Relaxed structures from a DFT study of As on Si's site next to interstitial N in Si (Fd-3m)

They can include metastable forms and reference structures, such as a clean host or a free molecule. Learned potentials proposed many of the starting structures, and made any amorphous part.

A periodic cell (AsNSi255), relaxed in DD-r2SCAN (8.5% exact exchange):
257
Lattice="-10.8755 10.8755 10.8755 10.8755 -10.8755 10.8755 10.8755 10.8755 -10.8755" pbc="T T T"
Si 12.231 9.504 -6.808
Si 9.509 12.23 -6.8
Si 13.59 8.133 -5.459
Si 10.871 10.864 -5.452
Si 5.476 5.434 -5.372
Si 8.157 8.15 -5.432
Si 8.149 13.594 -5.442
Si 12.232 6.792 -4.08
Si 9.516 9.513 -4.079
Si 6.796 12.232 -4.081
Si 4.082 14.952 -4.077
Si 4.082 4.074 -4.05
Si 6.825 6.8 -4.037
Si 4.068 9.556 -4.041
Si 5.441 2.714 -2.701
Si 2.717 5.438 -2.702
Si 8.175 5.437 -2.692
Si 13.594 5.435 -2.721
Si 5.432 8.163 -2.711
Si 10.876 8.154 -2.718
Si 2.714 10.902 -2.69
Si 8.156 10.874 -2.719
Si 5.443 13.595 -2.716
Si 2.72 16.312 -2.721
Si 20.387 1.36 -1.356
Si 1.354 4.078 -1.35
Si 12.233 4.076 -1.363
Si 4.078 6.801 -1.35
Si 6.796 9.52 -1.356
Si 4.077 1.354 -1.348
Si 6.801 4.079 -1.348
Si 17.655 4.073 -1.342
Si 9.53 6.798 -1.344
Si 1.359 9.522 -1.347
Si 4.082 12.252 -1.342
Si 1.357 20.376 -1.344
Si 5.437 -0.004 0.005
Si 10.871 -0.006 0.005
Si 21.746 -0.003 0.002
Si 2.715 2.718 0.005
Si 8.16 2.718 0.005
Si 13.593 2.715 -0.005
Si 19.026 2.715 0.006
Si -0.005 5.438 0.007
Si 5.438 5.441 0.005
Si 10.888 5.438 0.008
Si 16.304 5.438 0.008
Si 2.717 8.16 0.007
Si 8.159 8.16 0.002
Si -0.002 10.878 0.006
Si 5.44 10.88 0.006
Si 2.717 13.603 0.008
Si 2.718 19.018 0.008
Si 9.439 -1.284 1.371
Si 1.354 1.356 1.36
Si 6.769 1.386 1.358
Si 12.234 1.357 1.354
Si 17.669 1.351 1.362
Si -1.365 4.077 1.363
Si 4.061 4.094 1.36
Si 9.521 4.079 1.36
Si 14.949 4.074 1.359
Si 1.345 6.81 1.363
Si 6.799 6.801 1.36
Si 12.247 6.799 1.362
Si 4.078 9.521 1.363
Si 9.52 9.522 1.357
Si 1.357 12.239 1.364
Si 6.804 12.238 1.362
Si 4.081 14.957 1.359
Si 1.356 17.66 1.362
Si 2.715 -0.006 2.715
Si 8.108 0.048 2.735
Si 13.585 -0.014 2.709
Si 19.025 -0.009 2.722
Si -0.006 2.716 2.719
Si 5.417 2.738 2.717
Si 10.882 2.719 2.715
Si 16.304 2.71 2.716
Si 8.161 5.44 2.715
Si 13.606 5.44 2.72
Si 2.705 5.451 2.72
Si -0.017 8.172 2.719
Si 5.44 8.161 2.719
Si 10.883 8.162 2.712
Si 2.719 10.881 2.721
Si 8.165 10.881 2.722
Si -0.006 13.594 2.722
Si 5.446 13.602 2.717
Si 2.716 16.301 2.72
Si -0.006 19.024 2.712
Si 9.514 -4.055 4.072
Si 6.786 -1.36 4.075
Si 12.21 -1.359 4.072
Si 17.667 -1.378 4.077
Si 14.946 1.346 4.078
Si 4.073 1.358 4.07
Si 9.515 1.37 4.075
Si 1.353 4.079 4.075
Si 6.797 4.082 4.07
Si 12.25 4.077 4.068
Si 17.664 4.073 4.075
Si -1.366 6.801 4.078
Si 4.076 6.802 4.075
Si 9.527 6.8 4.067
Si 1.354 9.522 4.078
Si 6.801 9.522 4.076
Si -1.372 12.24 4.079
Si 4.082 12.243 4.075
Si 1.356 14.946 4.085
Si -1.363 17.668 4.078
Si 4.079 17.656 4.069
Si 15.012 -4.008 4.244
Si 8.154 -2.709 5.436
Si 5.43 -0.006 5.428
Si 10.864 0.001 5.436
Si 16.31 -0.007 5.437
Si 2.716 2.716 5.428
Si 8.161 2.726 5.428
Si 13.598 2.716 5.437
Si -5.432 5.438 5.444
Si -0.005 5.44 5.434
Si 5.439 5.44 5.428
Si 10.898 5.441 5.416
Si -2.722 8.163 5.438
Si 2.715 8.16 5.434
Si 8.167 8.16 5.424
Si -0.008 10.878 5.438
Si 5.437 10.882 5.433
Si -2.74 13.602 5.428
Si 2.717 13.587 5.444
Si -0.005 16.309 5.439
Si 5.439 16.308 5.437
Si 10.826 -5.418 5.499
Si 13.573 -2.67 5.499
Si 9.475 -6.788 6.834
Si 6.797 -4.081 6.796
Si 12.226 -4.071 6.828
Si 4.076 -1.392 6.764
Si 9.515 -1.36 6.802
Si 1.357 1.344 6.773
Si 6.806 1.349 6.772
Si 12.236 1.359 6.796
Si -1.367 4.08 6.789
Si 4.082 4.073 6.781
Si 9.547 4.08 6.764
Si -4.07 6.798 6.805
Si 1.363 6.793 6.793
Si 6.812 6.799 6.773
Si 12.239 6.798 6.795
Si -1.358 9.513 6.802
Si 4.076 9.523 6.789
Si 9.517 9.514 6.797
Si -4.083 12.239 6.797
Si 1.357 12.225 6.805
Si 6.799 12.235 6.795
Si 4.079 14.949 6.798
Si -1.371 14.953 6.794
Si 2.713 -0.047 8.102
Si -0.008 2.702 8.122
Si 5.451 2.704 8.121
Si 2.726 5.429 8.144
Si 8.202 5.443 8.102
Si 5.454 8.164 8.122
Si 10.868 -8.153 8.164
Si 8.129 -5.434 8.186
Si 5.437 -2.721 8.15
Si 10.867 -2.712 8.176
Si 8.155 0 8.154
Si 10.876 2.719 8.15
Si -2.704 5.444 8.172
Si 0.006 8.149 8.158
Si -5.437 8.162 8.153
Si 10.877 8.155 8.158
Si -8.157 10.856 8.183
Si -2.721 10.876 8.154
Si 2.711 10.859 8.172
Si 8.157 10.875 8.156
Si -0.006 13.593 8.153
Si 5.436 13.588 8.159
Si 4.102 1.28 9.426
Si 6.876 4.054 9.425
Si 4.078 -4.08 9.513
Si 9.509 -4.079 9.529
Si 1.36 -1.36 9.512
Si 6.802 -1.366 9.513
Si -1.357 1.36 9.51
Si 9.521 1.354 9.513
Si 1.361 4.036 9.471
Si -4.069 4.079 9.519
Si 12.235 4.077 9.513
Si -6.796 6.798 9.512
Si -1.328 6.794 9.541
Si 4.12 6.794 9.471
Si 9.515 6.795 9.512
Si -4.076 9.516 9.516
Si 1.361 9.483 9.541
Si 6.796 9.512 9.51
Si -1.361 12.232 9.516
Si 4.077 12.224 9.519
Si 2.736 2.607 10.743
Si 5.548 5.42 10.743
Si 2.723 -2.717 10.871
Si 8.153 -2.718 10.882
Si 0.005 0.008 10.875
Si 5.441 -0.007 10.864
Si -2.709 2.718 10.879
Si 8.162 2.715 10.864
Si -5.436 5.438 10.87
Si 0.03 5.393 10.87
Si 10.872 5.433 10.871
Si 2.763 8.125 10.87
Si -2.714 8.16 10.88
Si 8.148 8.151 10.875
Si 5.437 10.865 10.879
Si 4.115 4.041 11.933
Si 1.713 6.443 12.125
Si 6.792 -4.077 12.239
Si 4.081 -1.357 12.232
Si 9.495 -1.34 12.238
Si 1.383 1.366 12.222
Si 6.755 1.4 12.228
Si -1.343 4.075 12.24
Si 9.513 4.075 12.232
Si -4.077 6.797 12.229
Si 6.789 6.773 12.222
Si -6.799 9.509 12.235
Si 4.081 9.498 12.24
Si 9.509 9.511 12.232
N 2.963 5.193 12.445
As 0.005 8.15 13.47
Si 8.15 -5.439 13.596
Si 5.437 -2.714 13.597
Si 2.721 0.002 13.592
Si 8.127 0.029 13.587
Si 0.027 2.729 13.599
Si 5.359 2.797 13.552
Si -2.706 5.446 13.585
Si 8.153 5.434 13.592
Si -5.439 8.149 13.591
Si 5.427 8.129 13.599
Si 2.517 5.638 14.058
Si 4.065 1.385 14.94
Si 6.77 4.09 14.94
Si 4.085 -4.076 14.96
Si 1.363 -1.357 14.953
Si 6.791 -1.348 14.955
Si -1.342 1.364 14.952
Si -4.066 4.085 14.953
Si 1.288 4.019 15.119
Si 2.722 -2.715 16.314
Si 0.005 -0.002 16.319
Si 5.429 0.02 16.303
Si -2.713 2.721 16.313
Si 2.722 2.679 16.379
Si 4.078 -1.35 17.669
Si 1.355 1.331 17.714

A periodic cell (AsNSi255, charge +2), relaxed in r2SCAN:
257
Lattice="-10.8885 10.8885 10.8885 10.8885 -10.8885 10.8885 10.8885 10.8885 -10.8885" pbc="T T T"
Si 10.88 10.892 -10.872
Si 12.248 9.524 -6.82
Si 9.513 12.261 -6.82
Si 8.149 8.157 -5.468
Si 13.614 8.159 -5.469
Si 10.881 10.892 -5.474
Si 5.44 5.442 -5.439
Si 9.531 4.082 -4.083
Si 6.804 6.804 -4.085
Si 12.255 6.79 -4.119
Si 9.511 9.527 -4.13
Si 6.789 12.261 -4.107
Si 4.102 4.114 -4.025
Si 13.606 5.429 -2.753
Si 10.85 8.137 -2.791
Si 8.139 10.869 -2.768
Si 5.453 2.73 -2.681
Si 10.891 2.72 -2.721
Si 16.337 2.729 -2.723
Si 8.162 5.438 -2.727
Si 2.715 5.462 -2.69
Si 5.44 8.163 -2.725
Si 5.445 13.614 -2.726
Si 2.73 16.301 -2.677
Si 12.259 9.469 -1.484
Si 9.466 12.29 -1.453
Si 12.256 4.083 -1.368
Si 9.53 6.795 -1.375
Si 14.975 6.788 -1.413
Si 6.798 9.531 -1.368
Si 4.081 12.251 -1.367
Si 4.089 1.366 -1.329
Si 9.551 1.364 -1.337
Si 20.405 1.367 -1.337
Si 1.356 4.094 -1.337
Si 6.816 4.093 -1.338
Si 4.085 6.819 -1.344
Si 1.356 14.949 -1.337
Si 4.09 17.679 -1.335
Si 1.357 20.41 -1.329
Si 13.576 8.12 -0.073
As 10.847 10.857 -0.098
Si 5.453 -0.004 0.018
Si 10.906 -0.004 0.012
Si 16.321 0.002 0.007
Si 2.719 2.731 0.016
Si 8.176 2.723 0.011
Si 13.615 2.725 -0.005
Si 10.889 5.441 -0.009
Si 5.448 5.454 0.009
Si 2.717 8.176 0.006
Si 8.164 8.157 -0.024
Si 5.442 10.89 -0.006
Si 2.724 13.595 0.012
Si -0.002 16.323 0.011
Si 2.727 19.045 0.018
Si 9.54 -1.367 1.367
Si 20.406 -1.364 1.367
Si 1.347 1.376 1.369
Si 6.815 1.361 1.369
Si 12.263 1.363 1.363
Si 17.682 1.367 1.363
Si 4.086 4.092 1.369
Si 9.537 4.086 1.365
Si 14.967 4.092 1.358
Si 1.354 6.816 1.364
Si 6.811 6.813 1.369
Si 12.254 6.796 1.355
Si 4.082 9.535 1.36
Si 9.496 9.496 1.388
Si 1.357 12.238 1.362
Si 6.805 12.245 1.357
Si -1.366 14.962 1.364
Si 4.088 14.959 1.365
Si 1.36 17.684 1.368
Si 2.721 0.002 2.716
Si 8.177 -0.004 2.722
Si 13.613 -0.001 2.724
Si 19.043 0.002 2.718
Si 5.451 2.728 2.719
Si 10.901 2.724 2.719
Si 16.323 2.731 2.722
Si -0.03 2.753 2.715
Si 8.177 5.45 2.72
Si 13.61 5.448 2.727
Si 2.72 5.456 2.719
Si -0.009 8.176 2.722
Si 5.446 8.178 2.718
Si 10.911 8.162 2.722
Si 2.721 10.888 2.723
Si 8.167 10.9 2.73
Si -0.004 13.601 2.72
Si 5.451 13.603 2.727
Si 2.725 16.322 2.721
Si -0.006 19.048 2.718
Si 14.969 -4.089 4.087
Si 6.818 -1.373 4.075
Si 12.256 -1.365 4.082
Si 17.68 -1.362 4.071
Si 4.086 1.362 4.071
Si 9.541 1.36 4.074
Si 14.967 1.366 4.081
Si 1.35 4.096 4.071
Si 6.813 4.089 4.077
Si 12.252 4.085 4.089
Si -1.383 6.823 4.077
Si 4.083 6.818 4.074
Si 9.529 6.81 4.092
Si 1.357 9.533 4.081
Si 6.808 9.525 4.088
Si -1.363 12.247 4.089
Si 4.086 12.243 4.082
Si -4.088 14.964 4.091
Si 1.362 14.959 4.075
Si -1.368 17.685 4.074
Si 12.154 9.401 4.305
Si 8.18 -2.736 5.432
Si 13.608 -2.728 5.447
Si 5.452 -0.002 5.423
Si 10.898 -0.001 5.436
Si 16.322 -0.003 5.435
Si -2.735 2.735 5.426
Si 2.723 2.733 5.418
Si 8.182 2.727 5.424
Si 13.612 2.724 5.449
Si -0.011 5.457 5.43
Si 5.451 5.46 5.424
Si -2.745 8.177 5.438
Si 2.723 8.178 5.434
Si -0.002 10.887 5.448
Si 5.449 10.892 5.449
Si 2.722 13.602 5.438
Si -0.006 16.32 5.427
Si 10.894 5.443 5.453
Si 8.167 8.17 5.454
Si -2.72 13.606 5.453
Si 13.624 8.094 5.577
Si -5.371 10.876 5.575
Si 10.844 10.897 5.556
Si 9.535 -6.811 6.809
Si 6.814 -4.091 6.79
Si 12.25 -4.097 6.803
Si 4.088 -1.37 6.775
Si 9.54 -1.368 6.787
Si 14.969 -1.362 6.804
Si 1.357 1.365 6.765
Si 6.824 1.361 6.769
Si 12.25 1.361 6.805
Si -1.375 4.093 6.786
Si 4.085 4.101 6.768
Si 9.527 4.081 6.805
Si 14.969 4.094 6.804
Si -4.089 6.812 6.808
Si 1.354 6.821 6.783
Si 6.804 6.804 6.806
Si -1.37 9.529 6.805
Si 4.085 9.527 6.805
Si 1.362 12.248 6.805
Si 6.817 12.25 6.807
Si 4.091 14.96 6.787
Si 12.23 6.756 6.885
Si -6.798 9.521 6.872
Si 9.492 9.508 6.87
Si -4.033 12.27 6.884
Si 5.449 -2.723 8.139
Si 2.731 0.016 8.117
Si 8.183 0.005 8.134
Si 0.012 2.735 8.126
Si 5.473 2.749 8.099
Si 2.73 5.467 8.126
Si 10.877 -8.155 8.201
Si 8.166 -5.443 8.164
Si 10.882 -2.728 8.162
Si 13.609 -0.002 8.165
Si 10.889 2.72 8.166
Si -2.721 5.447 8.163
Si 8.17 5.447 8.165
Si -5.429 8.152 8.206
Si -0.003 8.164 8.162
Si 5.444 8.166 8.167
Si 10.88 8.156 8.21
Si -8.164 10.886 8.216
Si -2.69 10.881 8.211
Si 2.724 10.889 8.165
Si 8.144 10.895 8.203
Si 4.121 1.39 9.437
Si 6.801 -6.79 9.532
Si 9.514 -4.079 9.532
Si 6.827 -1.363 9.479
Si 12.246 -1.365 9.522
Si 9.526 1.357 9.52
Si -4.074 4.081 9.524
Si 1.355 4.121 9.472
Si 6.806 4.081 9.514
Si -1.358 6.799 9.529
Si 4.08 6.802 9.522
Si 1.361 9.526 9.523
Si 6.789 9.523 9.546
Si 4.087 12.251 9.522
Si 9.516 6.794 9.551
Si -4.07 9.523 9.554
Si 5.493 0.048 10.797
Si 2.767 2.776 10.765
Si 8.15 -8.151 10.899
Si 5.427 -5.42 10.889
Si 10.874 -5.429 10.899
Si 8.146 -2.705 10.888
Si 10.884 -0.003 10.883
Si -2.711 2.716 10.898
Si 8.165 2.723 10.879
Si -5.43 5.428 10.903
Si 0.014 5.434 10.884
Si 5.443 5.434 10.879
Si -2.707 8.155 10.902
Si 2.721 8.162 10.882
Si 8.154 8.161 10.9
Si 3.91 -1.172 11.997
Si 1.545 1.255 12.033
Si 9.518 -1.356 12.247
Si 6.809 1.359 12.243
Si -1.263 3.996 12.249
Si 4.075 4.074 12.245
Si 1.367 6.799 12.247
Si 4.075 9.524 12.248
Si 9.479 -6.757 12.254
Si 6.694 -3.969 12.252
Si -4.041 6.765 12.256
Si 6.793 6.795 12.253
Si -6.793 9.516 12.258
N 2.684 0.019 12.55
Si 8.093 -5.37 13.605
Si 5.259 -2.533 13.611
Si 8.162 0.005 13.613
Si 0.152 2.562 13.59
Si 5.444 2.714 13.601
Si -2.66 5.383 13.607
Si 2.726 5.436 13.608
Si 8.157 5.433 13.608
Si -5.419 8.141 13.607
Si 0.01 8.157 13.612
Si 5.432 8.16 13.606
Si 2.787 -0.072 14.251
Si 6.786 -6.782 14.963
Si 4.05 -4.049 14.975
Si 6.775 -1.326 14.975
Si -1.32 1.33 14.975
Si 1.398 4.042 14.964
Si -4.061 4.065 14.967
Si -6.793 6.792 14.961
Si -1.341 6.783 14.966
Si 4.215 1.451 15.18
Si 5.434 -5.42 16.326
Si -2.696 2.711 16.328
Si -5.431 5.432 16.321
Si 0.014 5.413 16.322
Si 2.715 2.76 16.434
Si 1.362 1.362 17.758

A periodic cell (AsNSi255), relaxed in r2SCAN:
257
Lattice="-10.8885 10.8885 10.8885 10.8885 -10.8885 10.8885 10.8885 10.8885 -10.8885" pbc="T T T"
Si 12.245 9.516 -6.816
Si 9.52 12.244 -6.808
Si 13.606 8.143 -5.466
Si 10.884 10.877 -5.458
Si 5.484 5.44 -5.379
Si 8.167 8.16 -5.439
Si 8.159 13.61 -5.449
Si 4.086 4.079 -4.054
Si 12.247 6.8 -4.085
Si 9.528 9.525 -4.084
Si 6.804 12.246 -4.085
Si 4.087 14.97 -4.082
Si 6.833 6.809 -4.042
Si 4.073 9.568 -4.045
Si 5.448 2.717 -2.704
Si 2.72 5.445 -2.705
Si 8.185 5.443 -2.695
Si 13.611 5.442 -2.724
Si 5.439 8.172 -2.714
Si 10.889 8.164 -2.721
Si 2.718 10.915 -2.693
Si 8.165 10.887 -2.723
Si 5.45 13.611 -2.719
Si 2.724 16.331 -2.724
Si 20.411 1.361 -1.357
Si 1.356 4.082 -1.352
Si 12.247 4.081 -1.365
Si 4.083 6.809 -1.352
Si 6.804 9.531 -1.357
Si 4.082 1.356 -1.35
Si 6.809 4.083 -1.35
Si 17.676 4.078 -1.344
Si 9.542 6.806 -1.346
Si 1.36 9.534 -1.348
Si 4.087 12.266 -1.344
Si 1.359 20.4 -1.346
Si 5.444 -0.004 0.005
Si 10.884 -0.006 0.004
Si 21.772 -0.004 0.002
Si 2.718 2.721 0.005
Si 8.169 2.721 0.005
Si 13.609 2.719 -0.005
Si 19.049 2.719 0.006
Si -0.005 5.445 0.007
Si 5.444 5.447 0.005
Si 10.901 5.444 0.008
Si 16.323 5.445 0.008
Si 2.721 8.17 0.007
Si 8.169 8.17 0.002
Si -0.002 10.891 0.006
Si 5.447 10.893 0.006
Si 2.72 13.619 0.008
Si 2.721 19.041 0.008
Si 9.45 -1.285 1.371
Si 1.356 1.358 1.362
Si 6.777 1.388 1.36
Si 12.248 1.358 1.355
Si 17.69 1.353 1.363
Si -1.367 4.082 1.365
Si 4.066 4.099 1.362
Si 9.533 4.084 1.361
Si 14.967 4.079 1.361
Si 1.347 6.819 1.364
Si 6.807 6.809 1.362
Si 12.262 6.807 1.363
Si 4.083 9.532 1.365
Si 9.532 9.533 1.358
Si 1.359 12.254 1.365
Si 6.812 12.252 1.363
Si 4.086 14.975 1.361
Si 1.358 17.68 1.363
Si 2.718 -0.006 2.718
Si 8.118 0.047 2.737
Si 13.602 -0.014 2.712
Si 19.048 -0.009 2.725
Si -0.006 2.719 2.723
Si 5.424 2.741 2.72
Si 10.895 2.722 2.719
Si 16.324 2.713 2.72
Si 8.171 5.447 2.718
Si 13.622 5.446 2.723
Si 2.708 5.457 2.723
Si -0.017 8.182 2.722
Si 5.446 8.171 2.722
Si 10.896 8.171 2.715
Si 2.722 10.894 2.724
Si 8.175 10.894 2.725
Si -0.006 13.61 2.725
Si 5.452 13.619 2.72
Si 2.719 16.32 2.723
Si -0.006 19.046 2.715
Si 9.525 -4.062 4.078
Si 6.794 -1.362 4.079
Si 12.227 -1.36 4.078
Si 17.688 -1.379 4.082
Si 14.964 1.348 4.083
Si 4.078 1.36 4.075
Si 9.527 1.371 4.079
Si 1.355 4.084 4.08
Si 6.805 4.087 4.075
Si 12.265 4.081 4.073
Si 17.685 4.078 4.08
Si -1.368 6.81 4.083
Si 4.081 6.81 4.08
Si 9.538 6.808 4.072
Si 1.356 9.533 4.083
Si 6.809 9.533 4.081
Si -1.374 12.254 4.084
Si 4.087 12.257 4.08
Si 1.358 14.964 4.089
Si -1.365 17.689 4.083
Si 4.084 17.677 4.073
Si 15.031 -4.012 4.25
Si 8.165 -2.713 5.443
Si 5.437 -0.006 5.434
Si 10.878 0 5.443
Si 16.33 -0.007 5.444
Si 2.719 2.719 5.434
Si 8.171 2.729 5.434
Si 13.614 2.719 5.444
Si -0.005 5.447 5.441
Si 5.446 5.446 5.434
Si 10.911 5.448 5.423
Si -2.725 8.173 5.445
Si 2.718 8.17 5.441
Si 8.177 8.17 5.43
Si -0.008 10.891 5.445
Si 5.444 10.895 5.44
Si -2.743 13.619 5.434
Si -0.005 16.329 5.445
Si 5.446 16.328 5.444
Si 10.839 -5.425 5.506
Si 13.59 -2.673 5.506
Si -5.438 5.444 5.45
Si 2.721 13.603 5.45
Si 9.486 -6.797 6.843
Si 6.805 -4.086 6.803
Si 12.241 -4.076 6.836
Si 4.081 -1.393 6.772
Si 9.527 -1.362 6.81
Si 1.358 1.345 6.781
Si 6.814 1.351 6.781
Si 12.251 1.36 6.803
Si -1.369 4.085 6.796
Si 4.087 4.078 6.789
Si 9.558 4.084 6.772
Si -4.075 6.806 6.813
Si 1.364 6.801 6.801
Si 6.82 6.807 6.781
Si 12.253 6.806 6.803
Si -1.36 9.525 6.81
Si 4.08 9.534 6.796
Si 9.529 9.526 6.805
Si 1.359 12.24 6.813
Si 6.807 12.25 6.803
Si -4.088 12.253 6.805
Si -1.372 14.971 6.802
Si 4.084 14.967 6.806
Si 2.716 -0.046 8.112
Si -0.009 2.705 8.131
Si 5.458 2.707 8.131
Si 8.212 5.449 8.112
Si 5.46 8.174 8.131
Si 10.881 -8.163 8.175
Si 8.138 -5.441 8.196
Si 5.443 -2.724 8.16
Si 10.88 -2.715 8.186
Si 8.165 0 8.163
Si 10.889 2.722 8.16
Si 2.729 5.436 8.153
Si -2.707 5.45 8.181
Si -5.444 8.171 8.162
Si 0.006 8.159 8.168
Si 10.89 8.164 8.168
Si -8.167 10.869 8.193
Si -2.724 10.889 8.164
Si 2.715 10.873 8.181
Si 8.167 10.888 8.166
Si -0.006 13.609 8.162
Si 5.442 13.604 8.169
Si 4.107 1.282 9.437
Si 6.884 4.059 9.437
Si 4.083 -4.085 9.524
Si 9.52 -4.083 9.54
Si 1.362 -1.361 9.524
Si 6.81 -1.367 9.524
Si -1.358 1.361 9.521
Si 9.532 1.356 9.524
Si 1.362 4.041 9.482
Si -4.074 4.083 9.53
Si 12.25 4.082 9.524
Si -6.804 6.806 9.523
Si 4.124 6.803 9.482
Si 9.527 6.803 9.524
Si -4.081 9.528 9.527
Si 6.804 9.523 9.521
Si -1.362 12.247 9.527
Si 4.082 12.239 9.53
Si -1.33 6.802 9.551
Si 1.363 9.495 9.551
Si 2.738 2.611 10.756
Si 5.554 5.427 10.756
Si 2.726 -2.72 10.884
Si 8.163 -2.721 10.895
Si 0.005 0.008 10.888
Si 5.447 -0.007 10.877
Si -2.712 2.721 10.892
Si 8.172 2.718 10.877
Si -5.442 5.444 10.883
Si 0.03 5.399 10.882
Si 10.885 5.439 10.884
Si 2.766 8.135 10.882
Si -2.717 8.17 10.893
Si 8.157 8.16 10.888
Si 5.444 10.878 10.892
Si 4.119 4.046 11.947
Si 1.711 6.455 12.14
Si 4.086 -1.359 12.246
Si 1.384 1.368 12.237
Si 6.763 1.402 12.242
Si 9.524 4.08 12.246
Si -4.082 6.805 12.244
Si 6.797 6.781 12.237
Si -6.807 9.521 12.25
Si 9.52 9.522 12.247
Si 6.8 -4.082 12.254
Si 9.507 -1.341 12.253
Si -1.345 4.08 12.254
Si 4.086 9.51 12.254
N 2.964 5.201 12.461
As 0.009 8.156 13.484
Si 8.16 -5.445 13.613
Si 5.444 -2.717 13.614
Si 2.724 0.002 13.608
Si 8.136 0.029 13.603
Si 0.026 2.732 13.615
Si 5.364 2.801 13.568
Si 8.163 5.441 13.608
Si -2.709 5.452 13.601
Si 5.433 8.139 13.615
Si -5.446 8.159 13.607
Si 2.519 5.646 14.078
Si 4.09 -4.081 14.978
Si 1.365 -1.358 14.971
Si 6.799 -1.349 14.973
Si -1.344 1.366 14.97
Si 4.07 1.387 14.958
Si -4.071 4.09 14.971
Si 6.778 4.095 14.958
Si 1.289 4.023 15.138
Si 2.725 -2.719 16.334
Si 0.005 -0.002 16.338
Si 5.435 0.02 16.322
Si -2.717 2.724 16.333
Si 2.725 2.682 16.398
Si 4.083 -1.351 17.69
Si 1.357 1.332 17.735
